Relaxed structures: F-43m ZnSe(110) on P63/mmc LiO(10-10)

4 cells of ZnSe(110) on 4 of LiO(10-10), with [1-10] along [1-21-3]; the film is strained by +4.8% and −0.7% in the plane and −1.1% along its normal. The learned potential PET-MAD placed the film on the substrate, for up to three pairs of terminations. DFT then relaxed up to 6 Å on each side of the interface, with the rest of the substrate held and the rest of the film rigid, and the same atoms of each slab alone.

The interface (96 Li, 96 O, 40 Se and 40 Zn atoms), relaxed in r2SCAN+rVV10:
272
Lattice="3.1005 7.5624 0 -9.3014 7.5624 0 0 0 50.4" pbc="T T F"
Li -4.641 5.667 6.804
Li -1.54 5.667 6.804
Li 1.56 5.667 6.804
Li -4.641 13.229 6.804
O -3.091 4.896 7.525
O 0.01 4.896 7.525
O -6.19 6.44 7.519
O -3.09 6.44 7.519
O 0.01 6.44 7.519
O -6.191 12.458 7.525
O -3.091 12.458 7.525
O -6.19 14.002 7.519
Li -1.556 3.74 8.497
Li -7.753 7.6 8.491
Li -4.652 7.6 8.491
Li -1.552 7.6 8.491
Li 1.549 7.6 8.491
Li -7.757 11.302 8.497
Li -4.657 11.302 8.497
Li -1.556 11.302 8.497
O 0.001 1.125 9.24
O -3.101 2.65 9.239
O 0 2.65 9.239
O -6.2 8.688 9.24
O -3.1 8.688 9.24
O 0.001 8.688 9.24
O -6.201 10.213 9.239
O -3.101 10.213 9.239
Li -6.198 5.67 9.309
Li -3.098 5.67 9.309
Li 0.003 5.67 9.309
Li -6.198 13.232 9.309
Li -1.549 1.89 10.138
Li -7.75 9.452 10.138
Li -4.65 9.452 10.138
Li -1.549 9.452 10.138
O -4.648 4.907 10.182
O -1.548 4.907 10.182
O 1.553 4.907 10.182
O -7.749 6.433 10.179
O -4.649 6.433 10.179
O -1.548 6.433 10.179
O 1.552 6.433 10.179
O -4.648 12.469 10.182
Li 0.001 0.026 11.063
Li -3.103 3.757 11.068
Li -0.003 3.757 11.068
Li -6.2 7.589 11.063
Li -3.1 7.589 11.063
Li 0.001 7.589 11.063
Li -6.204 11.319 11.068
Li -3.103 11.319 11.068
O -1.55 2.66 11.951
Li -4.651 5.672 11.951
Li -1.55 5.672 11.951
Li 1.55 5.672 11.951
O -7.751 8.683 11.951
O -4.651 8.683 11.951
O -1.55 8.683 11.951
O 1.55 8.683 11.951
O -7.751 10.223 11.951
O -4.651 10.223 11.951
O -1.55 10.223 11.951
Li -4.651 13.234 11.951
Li 0 1.891 12.847
O -3.1 4.902 12.847
O 0 4.902 12.847
O -6.201 6.441 12.847
O -3.1 6.441 12.847
O 0 6.441 12.847
Li -6.201 9.453 12.847
Li -3.1 9.453 12.847
Li 0 9.453 12.847
O -6.201 12.464 12.847
O -3.1 12.464 12.847
O -6.201 14.004 12.847
Li -4.651 3.781 13.741
Li -1.55 3.781 13.741
Li 1.55 3.781 13.741
Li -7.751 7.562 13.741
Li -4.651 7.562 13.741
Li -1.55 7.562 13.741
Li 1.55 7.562 13.741
Li -4.651 11.344 13.741
O 0 1.121 14.636
O -3.1 2.66 14.636
O 0 2.66 14.636
Li -6.201 5.672 14.636
Li -3.1 5.672 14.636
Li 0 5.672 14.636
O -6.201 8.683 14.636
O -3.1 8.683 14.636
O 0 8.683 14.636
O -6.201 10.223 14.636
O -3.1 10.223 14.636
Li -6.201 13.234 14.636
Li -1.55 1.891 15.532
O -4.651 4.902 15.532
O -1.55 4.902 15.532
O 1.55 4.902 15.532
O -7.751 6.442 15.532
O -4.651 6.442 15.532
O -1.55 6.441 15.532
O 1.55 6.441 15.532
Li -7.751 9.453 15.532
Li -4.651 9.453 15.532
Li -1.55 9.453 15.532
O -4.651 12.465 15.532
Li 0 0 16.427
Li -3.1 3.781 16.427
Li 0 3.781 16.427
Li -6.201 7.562 16.427
Li -3.1 7.562 16.427
Li 0 7.562 16.427
Li -6.201 11.344 16.427
Li -3.1 11.344 16.427
O -1.55 2.66 17.322
Li -4.651 5.672 17.322
Li -1.55 5.672 17.322
Li 1.55 5.672 17.322
O -7.751 8.683 17.322
O -4.651 8.683 17.322
O -1.55 8.683 17.322
O 1.55 8.683 17.322
O -7.751 10.223 17.322
O -4.651 10.223 17.322
O -1.55 10.223 17.322
Li -4.651 13.234 17.322
Li -0.003 1.89 18.209
O -3.102 4.908 18.222
O 0.001 4.91 18.224
O -6.202 6.434 18.226
O -3.1 6.435 18.223
O 0.001 6.436 18.223
Li -6.198 9.454 18.203
Li -3.103 9.453 18.211
Li 0.003 9.453 18.212
O -6.201 12.473 18.226
O -3.1 12.471 18.226
O -6.2 13.998 18.226
Li -4.655 3.803 19.116
Li -1.551 3.789 19.119
Li 1.555 3.808 19.109
Li -7.752 7.537 19.112
Li -1.549 7.54 19.113
Li -4.653 7.553 19.117
Li 1.554 7.557 19.125
Li -4.65 11.354 19.122
O -0.02 1.128 20.002
O -3.093 2.656 19.992
O -0.016 2.656 19.979
Li -6.201 5.672 20.048
Li -3.102 5.663 20.035
Li 0.003 5.683 20.038
O -6.192 8.69 19.975
O -3.111 8.688 19.988
O 0.019 8.69 19.998
O -6.183 10.219 19.979
O -3.113 10.216 19.999
Li -6.199 13.237 20.046
Li -7.747 9.455 20.823
Li -1.548 9.454 20.849
Li -1.553 1.895 20.927
O -4.65 4.913 20.95
O -1.55 4.906 20.941
O -4.649 6.431 20.948
O -1.549 6.425 20.943
Li -4.658 9.451 20.911
O 1.551 4.93 20.95
O -7.751 6.426 20.953
O 1.551 6.449 20.951
O -4.649 12.469 20.953
Li -3.11 3.834 21.696
Li 0.014 3.839 21.654
Li -6.211 7.539 21.686
Li -3.091 7.49 21.665
Li -0.015 7.519 21.703
Li -6.209 11.387 21.697
Li -3.092 11.39 21.704
Li -6.18 15.068 21.713
O -7.747 8.708 22.598
O -1.526 8.671 22.59
O -7.731 10.245 22.555
O -1.566 10.208 22.636
O -1.556 2.685 22.692
O -4.688 8.656 22.681
O 1.555 8.71 22.826
O -4.661 10.195 22.753
Li 0.053 1.962 23.359
Li -3.087 9.357 23.352
Li -0.039 9.502 23.45
Li -6.255 9.463 23.466
Se -6.547 13.599 25.547
Se -4.248 4.202 25.598
Se -2.705 7.996 25.671
Se -8.121 9.85 25.747
Zn -0.653 0.756 26.154
Zn 0.94 4.627 26.211
Zn -4.503 6.506 26.208
Zn -2.958 10.323 26.243
Zn -2.95 3.797 27.617
Zn -5.307 13.225 27.613
Se -0.853 5.184 27.716
Se -6.29 7.026 27.734
Zn -1.386 7.583 27.672
Se 0.705 8.955 27.7
Zn -6.81 9.412 27.739
Se -4.746 10.838 27.754
Zn -1.001 0.944 29.7
Se -4.313 4.204 29.667
Zn 0.554 4.738 29.702
Zn -4.867 6.598 29.712
Se -2.78 7.995 29.684
Se -8.216 9.896 29.704
Zn -3.309 10.396 29.718
Se -6.652 13.673 29.662
Zn -2.944 3.775 31.66
Se -0.851 5.164 31.659
Se -6.277 7.054 31.659
Zn -1.394 7.556 31.66
Se 0.699 8.945 31.659
Zn -6.819 9.447 31.66
Se -4.727 10.835 31.659
Zn -5.269 13.228 31.66
Zn -1.006 0.939 33.634
Se -4.34 4.218 33.633
Zn 0.544 4.72 33.634
Zn -4.882 6.611 33.634
Se -2.789 8 33.633
Se -8.215 9.89 33.633
Zn -3.331 10.392 33.634
Se -6.665 13.671 33.633
Zn -2.944 3.775 35.607
Se -0.851 5.164 35.606
Se -6.277 7.054 35.606
Zn -1.394 7.556 35.607
Se 0.699 8.945 35.606
Zn -6.819 9.447 35.607
Se -4.727 10.835 35.606
Zn -5.269 13.228 35.607
Zn -1.006 0.939 37.581
Se -4.34 4.218 37.58
Zn 0.544 4.72 37.581
Zn -4.882 6.611 37.581
Se -2.789 8 37.58
Se -8.215 9.89 37.58
Zn -3.331 10.392 37.581
Se -6.665 13.671 37.58
Zn -2.933 3.781 39.53
Zn -1.382 7.563 39.53
Zn -6.808 9.453 39.53
Zn -5.258 13.234 39.53
Se -0.838 5.164 39.563
Se -6.264 7.054 39.563
Se 0.712 8.945 39.563
Se -4.713 10.835 39.563
Se -4.341 4.221 41.514
Se -2.791 8.002 41.514
Se -8.217 9.893 41.514
Se -6.667 13.674 41.514
Zn -1.01 0.941 41.589
Zn 0.54 4.722 41.589
Zn -4.886 6.613 41.589
Zn -3.336 10.394 41.589
Zn -2.537 3.665 43.005
Zn -0.987 7.446 43.005
Zn -6.413 9.337 43.005
Zn -4.863 13.118 43.005
Se -0.746 5.143 43.615
Se -6.171 7.033 43.615
Se 0.805 8.924 43.615
Se -4.621 10.815 43.615

The strained slab of F-43m ZnSe(110) alone (40 Se and 40 Zn atoms), relaxed in r2SCAN+rVV10:
80
Lattice="3.1005 7.5624 0 -9.3014 7.5624 0 0 0 32" pbc="T T F"
Se -4.226 4.201 7.004
Se -2.675 7.98 7.005
Se -8.103 9.87 7.007
Se -6.55 13.652 7.007
Zn -0.59 0.83 7.614
Zn 0.962 4.611 7.617
Zn -4.467 6.503 7.615
Zn -2.915 10.283 7.616
Zn -2.94 3.779 9.031
Zn -1.389 7.56 9.031
Zn -6.814 9.45 9.032
Zn -5.264 13.232 9.032
Se -0.844 5.168 9.109
Se -6.269 7.059 9.109
Se 0.706 8.95 9.108
Se -4.719 10.841 9.109
Zn -0.986 0.946 11.09
Se -4.317 4.22 11.058
Zn 0.566 4.727 11.091
Zn -4.86 6.618 11.091
Se -2.766 8 11.058
Se -8.192 9.89 11.057
Zn -3.31 10.399 11.091
Se -6.641 13.673 11.057
Zn -2.937 3.777 13.041
Se -0.845 5.165 13.04
Se -6.271 7.056 13.04
Zn -1.387 7.558 13.041
Se 0.706 8.946 13.04
Zn -6.813 9.448 13.041
Se -4.72 10.837 13.04
Zn -5.262 13.23 13.041
Zn -0.999 0.941 15.015
Se -4.333 4.22 15.014
Zn 0.551 4.722 15.015
Zn -4.875 6.612 15.015
Se -2.782 8.001 15.014
Se -8.208 9.892 15.014
Zn -3.325 10.394 15.015
Se -6.658 13.673 15.014
Zn -2.937 3.777 16.988
Se -0.845 5.165 16.987
Se -6.271 7.056 16.987
Zn -1.387 7.558 16.988
Se 0.706 8.946 16.987
Zn -6.813 9.448 16.988
Se -4.72 10.837 16.987
Zn -5.262 13.23 16.988
Zn -0.999 0.941 18.962
Se -4.333 4.22 18.96
Zn 0.551 4.722 18.962
Zn -4.875 6.612 18.962
Se -2.782 8.001 18.96
Se -8.208 9.892 18.96
Zn -3.325 10.394 18.962
Se -6.658 13.673 18.96
Zn -2.926 3.783 20.911
Se -0.831 5.165 20.944
Se -6.257 7.056 20.944
Zn -1.376 7.564 20.911
Se 0.719 8.946 20.944
Zn -6.801 9.455 20.911
Se -4.707 10.837 20.944
Zn -5.251 13.236 20.911
Se -4.334 4.223 22.895
Se -2.784 8.004 22.895
Se -8.21 9.894 22.895
Se -6.66 13.676 22.895
Zn -1.004 0.943 22.97
Zn 0.547 4.724 22.97
Zn -4.879 6.614 22.97
Zn -3.329 10.396 22.97
Zn -2.531 3.667 24.386
Zn -0.98 7.448 24.386
Zn -6.406 9.339 24.386
Zn -4.856 13.12 24.386
Se -0.739 5.144 24.996
Se -6.165 7.035 24.996
Se 0.811 8.925 24.996
Se -4.614 10.816 24.996
